Relaxed structures from a DFT study of an O vacancy near the interface of amorphous Al2O3 on bixbyite In2O3(001)

They can include metastable forms and reference structures, such as a clean host or a free molecule. Learned potentials proposed many of the starting structures, and made any amorphous part.

A reaction's end (Al44H2In48O137, charge +2), relaxed in r2SCAN:
231
Lattice="10.1571 0 0 0 10.1571 0 0 0 26.5713" pbc="T T T"
O 6.506 4.035 0.108
O 1.971 4.502 0.292
O 3.882 9.462 0.338
In 2.679 7.772 0.962
In 7.877 2.687 1.121
In 0.089 4.948 1.103
In 7.606 7.747 1.144
In 0.213 9.826 1.065
In 5.294 0.562 1.245
In 2.712 2.77 1.245
In 5.36 5.424 1.271
O 9.318 1.235 2.088
O 1.203 6.436 2.14
O 6.311 9.089 2.132
O 4.209 4.022 2.228
O 4.009 6.786 2.334
O 1.72 9.169 2.411
O 3.667 1.325 2.545
O 8.737 4.126 2.487
O 6.798 6.336 2.529
O 9.076 8.654 2.465
O 6.506 1.735 2.62
O 1.372 3.626 2.686
In 7.826 0.115 3.32
In 2.657 5.24 3.313
In 0.478 7.757 3.65
In 9.974 2.667 3.683
In 5.515 7.759 3.667
In 4.92 2.668 3.762
In 2.66 0.15 3.991
In 7.791 5.22 4.062
O 1.344 1.695 4.836
O 6.439 3.675 4.83
O 9.103 6.808 4.807
O 4 8.721 4.764
O 8.739 1.262 4.868
O 3.654 4.136 4.903
O 1.729 6.351 4.885
O 6.787 9.19 4.858
O 6.314 6.436 5.237
O 1.244 9.104 5.212
O 4.094 1.332 5.281
O 9.204 4.025 5.265
In 0.146 0.488 6.215
In 2.679 2.704 6.213
In 7.773 2.688 6.22
In 5.212 4.9 6.227
In 0.153 5.584 6.215
In 2.665 7.776 6.212
In 7.746 7.775 6.202
In 5.222 9.96 6.204
O 6.332 1.354 7.186
O 1.262 4.048 7.203
O 4.098 6.442 7.203
O 9.176 9.115 7.185
O 1.708 1.279 7.588
O 9.104 1.718 7.644
O 6.788 4.12 7.558
O 8.722 6.36 7.559
O 6.403 8.741 7.636
O 3.632 9.204 7.559
O 4.014 3.664 7.669
O 1.33 6.823 7.659
In 7.747 0.156 8.391
In 2.679 5.247 8.408
In 0.493 2.694 8.739
In 5.565 2.704 8.746
In 9.932 7.786 8.749
In 4.848 7.8 8.751
In 2.666 0.169 9.102
In 7.753 5.243 9.075
O 6.783 1.272 9.944
O 4.014 1.743 9.922
O 9.115 3.662 9.852
O 6.394 6.826 9.869
O 1.298 8.767 9.912
O 1.718 4.13 9.969
O 3.611 6.385 9.97
O 8.702 9.215 9.958
O 6.363 4.058 10.311
O 9.162 6.438 10.336
O 4.064 9.163 10.347
O 1.242 1.365 10.38
In 7.787 2.686 11.237
In 0.152 4.896 11.236
In 5.196 0.56 11.3
In 2.683 2.702 11.307
In 5.222 5.596 11.252
In 2.637 7.826 11.282
In 7.713 7.783 11.274
In 0.098 9.987 11.311
O 4.124 4.051 12.188
O 6.264 9.151 12.235
O 1.19 6.445 12.328
O 9.174 1.352 12.405
O 8.785 4.092 12.584
O 6.437 1.834 12.658
O 1.383 3.675 12.738
O 6.74 6.359 12.681
O 3.976 6.89 12.67
O 9.051 8.743 12.676
O 1.645 9.178 12.743
O 3.644 1.353 12.841
In 7.661 0.121 13.448
In 2.688 5.304 13.369
In 4.924 2.806 13.841
In 10.023 2.756 13.845
In 0.344 7.719 13.832
In 5.423 7.841 13.803
In 7.907 5.215 14.066
In 2.6 0.136 14.225
O 3.916 4.463 14.811
O 8.893 6.85 14.93
O 6.93 8.926 14.903
O 1.117 1.475 15.027
O 4.114 9.065 15.002
O 6.703 3.66 15.094
O 8.671 1.127 15.22
O 5.812 1.277 15.21
O 1.951 6.382 15.214
O 9.35 4.098 15.353
O 6.216 6.332 15.463
O 0.741 8.923 15.564
Al 7.255 2.063 15.777
Al 7.516 7.562 15.766
Al 0.022 0.369 15.965
Al 4.8 0.143 16.095
O 3.362 1.18 16.255
Al 6.075 4.802 16.332
Al 3.07 4.986 16.283
O 1.644 3.899 16.381
Al 1.565 7.39 16.648
Al 1.966 2.13 16.747
Al 0.076 4.766 16.727
H 8.505 9.765 16.959
O 4.662 4.111 17.121
O 7.548 4.93 17.426
O 0.158 6.484 17.415
O 0.633 1.088 17.491
O 7.306 2.074 17.541
O 7.392 7.756 17.487
H 8.98 9.707 17.541
O 2.866 6.178 17.591
O 5.598 9.844 17.588
O 1.548 8.573 17.997
O 9.805 3.894 18.303
O 2.484 2.79 18.446
Al 8.041 3.461 18.411
Al 7.807 6.37 18.467
Al 4.212 3.192 18.552
Al 5.922 8.26 18.632
Al 6.524 0.799 18.73
Al 0.282 7.666 19.023
O 4.187 7.932 19.045
Al 0.776 0.632 19.234
Al 2.709 8.763 19.322
O 5.038 1.798 19.363
Al 1.116 3.549 19.365
Al 3.321 6.157 19.363
O 6.311 6.566 19.361
O 4.325 4.566 19.64
O 6.82 9.401 19.647
O 9.808 9.394 19.608
O 2.507 0.294 19.719
O 6.956 3.862 19.707
O 9.031 6.768 19.689
O 7.768 1.416 20.016
O 0.328 2.125 20.131
O 1.784 7.382 20.134
O 1.889 4.93 20.164
Al 6.017 5.247 20.532
Al 8.274 9.764 20.679
Al 3.954 1.021 20.775
Al 6.519 2.53 20.919
O 4.092 6.3 21.151
Al 3.723 4.24 21.419
Al 8.586 6.71 21.447
Al 9.278 2.223 21.536
O 3.108 2.486 21.475
O 5.549 1.208 21.727
Al 1.687 6.129 21.669
O 3.725 9.48 21.737
O 5.461 3.942 21.762
O 7.285 5.625 21.762
O 7.911 8.329 21.833
O 9.203 0.493 21.997
O 7.777 2.91 22.102
O 10.097 6.057 22.092
Al 3.998 7.723 22.225
O 0.167 3.359 22.441
O 2.489 4.665 22.639
Al 1.837 2.843 22.803
O 2.374 7.382 22.816
O 1.506 0.971 22.936
Al 6.96 4.201 23.106
Al 2.938 10.142 23.191
Al 0.02 0.068 23.413
Al 6.953 8.281 23.381
Al 5.745 1.172 23.482
Al 10.021 4.87 23.472
O 5.236 7.707 23.477
O 0.113 8.562 23.955
O 6.911 10.009 23.984
O 4.113 0.917 24.098
O 6.173 2.72 24.152
O 8.459 4.628 24.18
O 6.144 5.363 24.179
O 7.967 7.331 24.434
Al 1.756 7.698 24.541
O 1.603 3.204 24.571
O 0.881 5.877 24.592
O 2.515 9.335 24.642
O 9.499 1.058 24.772
Al 4.85 6.322 24.907
Al 2.344 4.895 25.203
O 4.115 4.562 25.291
Al 7.506 5.749 25.291
Al 7.939 0.35 25.383
O 3.148 6.79 25.421
Al 9.459 7.751 25.403
Al 0.471 2.256 25.579
Al 5.288 3.259 25.579
Al 3.241 0.465 25.745
O 6.029 6.721 26.293
O 0.895 8.073 26.322
O 8.617 9.135 26.3
O 4.234 1.997 26.423
O 1.61 1.174 26.503
O 6.947 1.177 26.509
O 9.596 3.226 26.566
O 8.805 6.326 26.554

A reaction's end (Al44H2In48O137, charge +2), relaxed in HSE06:
231
Lattice="10.1571 0 0 0 10.1571 0 0 0 26.5713" pbc="T T T"
O 9.637 3.217 0.001
O 6.478 3.991 0.167
O 2 4.46 0.314
O 3.903 9.47 0.349
In 2.706 7.784 0.976
In 7.901 2.68 1.125
In 0.12 4.925 1.129
In 0.237 9.845 1.089
In 7.651 7.752 1.167
In 5.316 0.561 1.252
In 2.74 2.75 1.276
In 5.397 5.421 1.303
O 9.329 1.241 2.1
O 1.219 6.43 2.142
O 6.337 9.086 2.127
O 4.216 4.03 2.245
O 4.031 6.783 2.333
O 1.732 9.168 2.413
O 8.749 4.126 2.487
O 6.823 6.348 2.537
O 9.098 8.671 2.479
O 3.684 1.317 2.555
O 6.512 1.726 2.625
O 1.381 3.622 2.696
In 7.832 0.124 3.33
In 2.666 5.24 3.321
In 9.977 2.675 3.695
In 0.487 7.751 3.653
In 5.523 7.772 3.668
In 4.928 2.669 3.772
In 2.661 0.154 4.002
In 7.794 5.223 4.069
O 1.342 1.695 4.833
O 6.437 3.69 4.823
O 9.101 6.811 4.804
O 3.999 8.726 4.757
O 6.779 9.198 4.85
O 8.738 1.279 4.865
O 3.654 4.136 4.906
O 1.725 6.355 4.878
O 6.307 6.444 5.229
O 1.241 9.111 5.202
O 4.084 1.34 5.277
O 9.196 4.035 5.263
In 0.135 0.494 6.212
In 2.666 2.713 6.213
In 7.76 2.703 6.22
In 5.198 4.916 6.226
In 0.14 5.596 6.215
In 2.653 7.783 6.207
In 7.732 7.785 6.197
In 5.206 9.967 6.196
O 6.311 1.371 7.161
O 1.247 4.06 7.198
O 4.072 6.451 7.199
O 9.152 9.128 7.159
O 6.762 4.131 7.546
O 3.608 9.219 7.541
O 1.681 1.299 7.574
O 9.085 1.728 7.63
O 8.699 6.371 7.551
O 1.305 6.829 7.641
O 6.375 8.756 7.616
O 3.989 3.683 7.661
In 7.711 0.181 8.364
In 2.65 5.258 8.409
In 0.457 2.725 8.73
In 5.528 2.717 8.733
In 4.812 7.819 8.736
In 9.903 7.793 8.73
In 2.632 0.19 9.086
In 7.717 5.264 9.068
O 9.069 3.695 9.827
O 6.343 6.832 9.841
O 6.732 1.301 9.911
O 3.961 1.775 9.918
O 1.26 8.782 9.878
O 8.659 9.224 9.895
O 1.667 4.16 9.974
O 3.576 6.406 9.957
O 1.207 1.398 10.338
O 6.296 4.09 10.282
O 9.128 6.468 10.335
O 4.013 9.182 10.316
In 7.713 2.734 11.212
In 7.634 7.822 11.218
In 0.033 10.038 11.22
In 5.129 0.592 11.282
In 2.627 2.731 11.319
In 0.097 4.907 11.252
In 5.163 5.608 11.252
In 2.606 7.839 11.263
O 4.058 4.086 12.221
O 6.202 9.18 12.175
O 9.094 1.38 12.294
O 1.168 6.442 12.366
O 6.347 1.876 12.613
O 8.707 4.13 12.553
O 6.693 6.39 12.64
O 8.951 8.832 12.579
O 1.577 9.222 12.643
O 3.919 6.891 12.674
O 3.557 1.368 12.835
O 1.318 3.683 12.755
In 7.562 0.193 13.397
In 2.654 5.31 13.455
In 0.228 7.82 13.636
In 9.94 2.681 13.789
In 4.833 2.814 13.849
In 5.402 7.837 13.779
In 7.844 5.266 14.06
In 2.522 0.098 14.21
O 6.859 8.965 14.81
O 3.849 4.421 14.906
O 8.922 6.92 14.861
O 4.092 9.08 14.915
O 0.983 1.351 15.024
O 8.575 1.255 15.08
O 6.596 3.715 15.085
O 5.734 1.314 15.165
O 9.236 4.042 15.221
O 2.08 6.308 15.408
O 0.847 8.859 15.41
O 6.292 6.395 15.45
Al 7.169 2.116 15.726
Al 7.612 7.742 15.748
Al 4.778 0.126 16.029
Al 9.966 0.221 15.977
O 3.309 1.115 16.224
O 1.57 3.752 16.335
Al 6.015 4.869 16.328
Al 2.942 4.962 16.394
Al 1.157 7.408 16.441
H 8.849 9.346 16.535
Al 10.117 4.477 16.62
Al 1.871 1.986 16.679
O 4.625 4.219 17.245
O 0.058 6.136 17.25
O 7.505 4.93 17.417
O 0.608 0.93 17.478
O 7.158 2.091 17.498
O 7.417 7.774 17.477
O 5.604 9.842 17.517
O 2.64 5.824 17.98
O 1.339 8.135 18.06
O 9.649 3.627 18.166
O 2.36 2.686 18.443
Al 7.873 3.446 18.394
Al 7.933 6.387 18.403
Al 5.986 8.275 18.55
Al 4.068 3.184 18.576
Al 6.441 0.821 18.675
O 4.22 7.893 18.795
Al 0.907 6.398 18.894
H 9.612 8.841 19.09
Al 0.797 0.633 19.223
Al 2.642 8.587 19.151
O 4.923 1.759 19.334
Al 0.931 3.439 19.255
O 6.422 6.572 19.337
Al 3.705 6.218 19.406
O 9.23 6.732 19.597
O 2.469 0.092 19.663
O 6.85 3.909 19.728
O 6.71 9.45 19.662
O 9.651 9.607 19.676
O 4.039 4.452 19.807
O 7.686 1.464 19.972
O 1.113 4.97 20.014
O 0.328 2.063 20.189
O 2.167 7.137 20.19
Al 6.129 5.394 20.672
Al 8.12 9.876 20.728
Al 4.023 0.898 20.755
Al 6.57 2.572 20.939
O 4.564 6.435 21.083
Al 8.701 6.764 21.349
Al 3.87 3.965 21.505
Al 9.334 2.239 21.604
O 3.175 2.306 21.57
O 5.618 1.22 21.724
Al 1.687 6.072 21.659
O 5.566 3.972 21.837
O 7.452 5.653 21.804
O 7.915 8.347 21.793
O 3.793 9.479 21.764
O 9.145 0.522 22.042
O 7.835 2.943 22.105
O 10.14 6.151 22.164
Al 4.107 7.716 22.219
O 2.513 4.598 22.371
O 0.189 3.373 22.514
Al 1.837 2.793 22.804
O 2.509 7.268 22.809
O 1.493 0.943 22.942
Al 2.975 0.015 23.183
Al 7.045 4.201 23.162
Al 0.014 0.053 23.418
Al 7.005 8.279 23.377
Al 5.783 1.174 23.49
Al 10.039 4.917 23.484
O 5.293 7.72 23.526
O 0.181 8.554 23.951
O 6.952 10.012 23.988
O 4.147 0.938 24.103
O 6.226 2.717 24.172
O 8.513 4.646 24.238
O 6.213 5.383 24.194
O 8.03 7.379 24.453
Al 1.839 7.672 24.528
O 1.701 3.186 24.562
O 0.997 5.835 24.564
O 2.592 9.313 24.612
O 9.53 1.062 24.779
Al 4.904 6.33 24.918
O 4.154 4.552 25.218
Al 2.399 4.881 25.259
Al 7.561 5.816 25.295
Al 7.971 0.359 25.394
Al 9.518 7.798 25.426
O 3.207 6.78 25.474
Al 0.522 2.264 25.574
Al 5.308 3.244 25.591
Al 3.27 0.458 25.744
O 6.085 6.7 26.312
O 0.954 8.078 26.311
O 8.672 9.163 26.324
O 4.249 1.993 26.432
O 1.636 1.164 26.501
O 6.972 1.171 26.52
O 8.858 6.356 26.563

A reaction's end (Al44H2In48O137, charge +2), relaxed in HSE06:
231
Lattice="10.1571 0 0 0 10.1571 0 0 0 26.5713" pbc="T T T"
O 9.577 3.225 0.013
O 6.455 3.991 0.165
O 1.956 4.477 0.286
O 3.87 9.476 0.361
In 2.68 7.783 0.977
In 7.867 2.679 1.134
In 0.09 4.936 1.116
In 0.21 9.831 1.085
In 7.618 7.747 1.159
In 5.293 0.56 1.255
In 2.717 2.773 1.259
In 5.369 5.424 1.291
O 9.314 1.233 2.105
O 6.316 9.085 2.138
O 4.198 4.035 2.247
O 1.2 6.428 2.151
O 4.011 6.788 2.337
O 1.713 9.17 2.424
O 8.738 4.122 2.498
O 6.802 6.34 2.539
O 9.077 8.658 2.481
O 3.668 1.33 2.558
O 6.499 1.721 2.634
O 1.373 3.624 2.696
In 7.825 0.117 3.331
In 2.655 5.239 3.322
In 9.977 2.667 3.69
In 0.481 7.755 3.656
In 5.52 7.763 3.673
In 4.919 2.672 3.769
In 2.664 0.152 4
In 7.795 5.22 4.07
O 1.348 1.695 4.846
O 6.441 3.677 4.834
O 9.108 6.804 4.815
O 4.008 8.725 4.77
O 8.746 1.265 4.873
O 3.659 4.136 4.915
O 1.731 6.355 4.889
O 6.789 9.189 4.865
O 6.32 6.437 5.24
O 1.252 9.106 5.215
O 4.098 1.334 5.287
O 9.205 4.029 5.271
In 0.152 0.49 6.217
In 2.685 2.705 6.219
In 7.777 2.69 6.221
In 5.216 4.903 6.228
In 0.158 5.585 6.218
In 2.671 7.778 6.213
In 7.75 7.777 6.205
In 5.227 9.964 6.207
O 6.341 1.356 7.188
O 1.27 4.052 7.207
O 4.1 6.444 7.205
O 9.179 9.119 7.185
O 1.713 1.284 7.594
O 9.112 1.72 7.643
O 6.793 4.122 7.558
O 8.73 6.366 7.562
O 6.407 8.748 7.635
O 3.64 9.203 7.562
O 4.022 3.67 7.673
O 1.334 6.823 7.657
In 7.754 0.161 8.387
In 2.686 5.252 8.406
In 0.498 2.699 8.738
In 5.575 2.709 8.743
In 4.854 7.802 8.747
In 9.941 7.791 8.745
In 2.674 0.172 9.101
In 7.762 5.245 9.072
O 6.794 1.283 9.938
O 4.025 1.746 9.921
O 9.125 3.667 9.855
O 6.4 6.827 9.864
O 1.305 8.772 9.913
O 8.714 9.218 9.948
O 1.721 4.137 9.966
O 3.621 6.392 9.966
O 6.374 4.064 10.305
O 9.172 6.441 10.33
O 4.068 9.169 10.344
O 1.255 1.37 10.376
In 7.792 2.693 11.236
In 0.161 4.903 11.235
In 5.231 5.6 11.244
In 5.209 0.566 11.287
In 2.694 2.714 11.297
In 2.646 7.83 11.278
In 7.723 7.785 11.26
In 0.106 9.996 11.301
O 4.134 4.06 12.182
O 6.281 9.161 12.218
O 1.201 6.448 12.34
O 9.18 1.357 12.402
O 6.445 1.833 12.65
O 8.796 4.096 12.581
O 1.393 3.683 12.726
O 6.749 6.364 12.666
O 3.985 6.892 12.663
O 9.058 8.754 12.654
O 1.65 9.185 12.736
O 3.655 1.364 12.83
In 7.673 0.121 13.437
In 2.704 5.305 13.368
In 4.933 2.8 13.832
In 10.04 2.761 13.834
In 0.337 7.735 13.813
In 5.437 7.851 13.776
In 7.91 5.211 14.059
In 2.616 0.144 14.205
O 3.912 4.434 14.806
O 8.894 6.847 14.902
O 6.941 8.91 14.877
O 1.119 1.461 15.007
O 4.135 9.081 14.967
O 6.718 3.651 15.092
O 8.675 1.109 15.218
O 5.818 1.28 15.211
O 1.985 6.353 15.227
O 9.363 4.092 15.34
O 6.234 6.309 15.442
O 0.743 8.904 15.549
Al 7.518 7.548 15.749
Al 7.265 2.053 15.777
Al 0.036 0.356 15.951
Al 4.807 0.142 16.085
O 3.361 1.167 16.232
Al 6.083 4.789 16.327
Al 3.067 4.98 16.275
O 1.649 3.881 16.382
Al 1.565 7.36 16.647
Al 1.978 2.117 16.744
Al 0.083 4.749 16.722
H 8.525 9.74 16.945
O 4.67 4.109 17.12
O 7.549 4.923 17.43
O 0.154 6.467 17.403
O 0.649 1.071 17.478
O 7.318 2.063 17.543
O 7.374 7.741 17.472
H 9.006 9.682 17.523
O 2.862 6.161 17.597
O 5.595 9.845 17.587
O 1.548 8.555 17.985
O 9.812 3.882 18.295
O 2.497 2.778 18.443
Al 8.051 3.455 18.402
Al 7.806 6.369 18.462
Al 4.221 3.199 18.557
Al 5.922 8.254 18.631
Al 6.525 0.795 18.733
Al 0.285 7.659 19.018
O 4.19 7.921 19.044
Al 0.782 0.621 19.224
Al 2.708 8.748 19.309
O 5.043 1.8 19.37
Al 1.125 3.535 19.36
Al 3.31 6.147 19.365
O 6.319 6.559 19.371
O 4.346 4.576 19.641
O 6.83 9.395 19.635
O 9.813 9.388 19.597
O 2.51 0.276 19.714
O 6.975 3.839 19.707
O 9.033 6.766 19.679
O 7.766 1.401 20.032
O 0.325 2.113 20.112
O 1.776 7.379 20.122
O 1.902 4.917 20.152
Al 6.054 5.214 20.518
Al 8.283 9.755 20.674
Al 3.945 1.023 20.783
Al 6.514 2.518 20.926
O 4.004 6.303 21.16
Al 3.718 4.25 21.411
Al 8.601 6.703 21.444
Al 9.269 2.212 21.521
O 3.101 2.49 21.469
O 5.535 1.211 21.736
Al 1.717 6.135 21.668
O 5.461 3.95 21.756
O 7.304 5.611 21.755
O 7.916 8.322 21.828
O 3.718 9.489 21.754
O 9.217 0.484 21.993
O 7.769 2.893 22.111
O 10.119 6.059 22.083
Al 3.981 7.73 22.234
O 0.159 3.359 22.408
O 2.479 4.658 22.635
Al 1.822 2.849 22.794
O 2.365 7.397 22.831
O 1.509 0.982 22.955
Al 6.975 4.197 23.113
Al 2.939 10.152 23.208
Al 0.021 0.08 23.423
Al 6.952 8.291 23.372
Al 5.741 1.181 23.49
Al 10.052 4.867 23.465
O 5.242 7.696 23.46
O 0.121 8.581 23.976
O 6.907 10.014 23.987
O 4.113 0.925 24.114
O 6.171 2.725 24.165
O 8.479 4.652 24.17
O 6.16 5.36 24.19
O 7.973 7.365 24.436
O 1.548 3.235 24.554
O 0.889 5.895 24.595
Al 1.761 7.704 24.555
O 2.525 9.34 24.656
O 9.489 1.066 24.778
Al 4.854 6.304 24.917
Al 2.336 4.903 25.208
O 4.105 4.558 25.27
Al 7.528 5.79 25.265
Al 7.936 0.348 25.39
O 3.156 6.79 25.437
Al 9.469 7.772 25.416
Al 0.457 2.27 25.588
Al 5.275 3.256 25.589
Al 3.233 0.472 25.761
O 6.037 6.701 26.299
O 0.904 8.086 26.34
O 8.624 9.144 26.319
O 4.222 1.996 26.436
O 1.6 1.19 26.508
O 6.946 1.163 26.526
O 8.808 6.342 26.554
